Relaxed surfaces of Fe (Fm-3m)

Miller indices refer to the conventional cell with roughly a = 3.7 Å. A slab's termination, or an adsorbate's site, needn't be the most stable one. Unless it was free, the lattice is the bulk crystal's, which may come from another functional.

A (111) slab with N added as an adsorbate (Fe28N, net moment 73.8 μB), relaxed in RPBE with the first 14 atoms held:
29
Lattice="-1.3001 6.7554 0 -6.5004 2.2518 0 0 0 20.509" pbc="T T F"
Fe 0 0 5.802
Fe -3.9 2.252 5.802
Fe -1.3 2.252 5.802
Fe -5.2 4.504 5.802
Fe -2.6 4.504 5.802
Fe -6.5 6.755 5.802
Fe -3.9 6.755 5.802
Fe -2.6 1.501 7.934
Fe -6.5 3.753 7.934
Fe -3.9 3.753 7.934
Fe -1.3 3.753 7.934
Fe -5.2 6.005 7.934
Fe -2.6 6.005 7.934
Fe -6.5 8.257 7.934
Fe -1.3 5.254 10.023
Fe -1.315 0.737 10.08
Fe -5.157 3.013 10.085
Fe -2.581 2.996 10.08
Fe -6.512 5.212 10.085
Fe -3.931 5.286 10.085
Fe -5.204 7.526 10.08
Fe -6.45 2.258 12.114
Fe -2.631 4.544 12.114
Fe -6.52 6.708 12.114
Fe -1.264 2.245 12.268
Fe -3.912 2.287 12.268
Fe -5.2 4.504 12.251
Fe -3.924 6.728 12.268
N -2.6 1.501 13.201

A (111) slab with N added as an adsorbate (Fe28N, net moment 73.2 μB), relaxed in RPBE with the first 14 atoms held:
29
Lattice="-1.3001 6.7554 0 -6.5004 2.2518 0 0 0 20.509" pbc="T T F"
Fe 0 0 5.802
Fe -3.9 2.252 5.802
Fe -1.3 2.252 5.802
Fe -5.2 4.504 5.802
Fe -2.6 4.504 5.802
Fe -6.5 6.755 5.802
Fe -3.9 6.755 5.802
Fe -2.6 1.501 7.934
Fe -6.5 3.753 7.934
Fe -3.9 3.753 7.934
Fe -1.3 3.753 7.934
Fe -5.2 6.005 7.934
Fe -2.6 6.005 7.934
Fe -6.5 8.257 7.934
Fe -1.303 1.362 10.045
Fe -3.901 5.884 10.047
Fe -3.894 1.39 10.061
Fe -5.211 3.629 10.054
Fe -2.597 3.648 10.057
Fe -6.502 5.891 10.057
Fe -1.295 5.883 10.05
Fe -3.928 3.642 12.123
Fe -2.596 5.849 12.117
Fe -5.187 5.911 12.125
Fe -6.494 8.143 12.135
Fe -2.631 1.356 12.187
Fe -6.476 3.617 12.179
Fe -1.304 3.677 12.181
N -1.303 2.152 13.1

A (111) slab with H added as an adsorbate (Fe28H, net moment 75.2 μB), relaxed in RPBE with the first 14 atoms held:
29
Lattice="-1.3001 6.7554 0 -6.5004 2.2518 0 0 0 20.509" pbc="T T F"
Fe 0 0 5.802
Fe -3.9 2.252 5.802
Fe -1.3 2.252 5.802
Fe -5.2 4.504 5.802
Fe -2.6 4.504 5.802
Fe -6.5 6.755 5.802
Fe -3.9 6.755 5.802
Fe -2.6 1.501 7.934
Fe -6.5 3.753 7.934
Fe -3.9 3.753 7.934
Fe -1.3 3.753 7.934
Fe -5.2 6.005 7.934
Fe -2.6 6.005 7.934
Fe -6.5 8.257 7.934
Fe -2.6 3.615 10.046
Fe -3.9 1.359 10.055
Fe -1.3 1.36 10.058
Fe -5.2 3.608 10.064
Fe -6.503 5.858 10.059
Fe -3.902 5.867 10.059
Fe -1.3 5.867 10.055
Fe -2.596 1.285 12.135
Fe -6.504 3.572 12.143
Fe -5.223 5.828 12.146
Fe -2.597 5.807 12.145
Fe -6.484 8.094 12.14
Fe -3.906 3.575 12.154
Fe -1.298 3.565 12.155
H -2.6 4.31 13.142
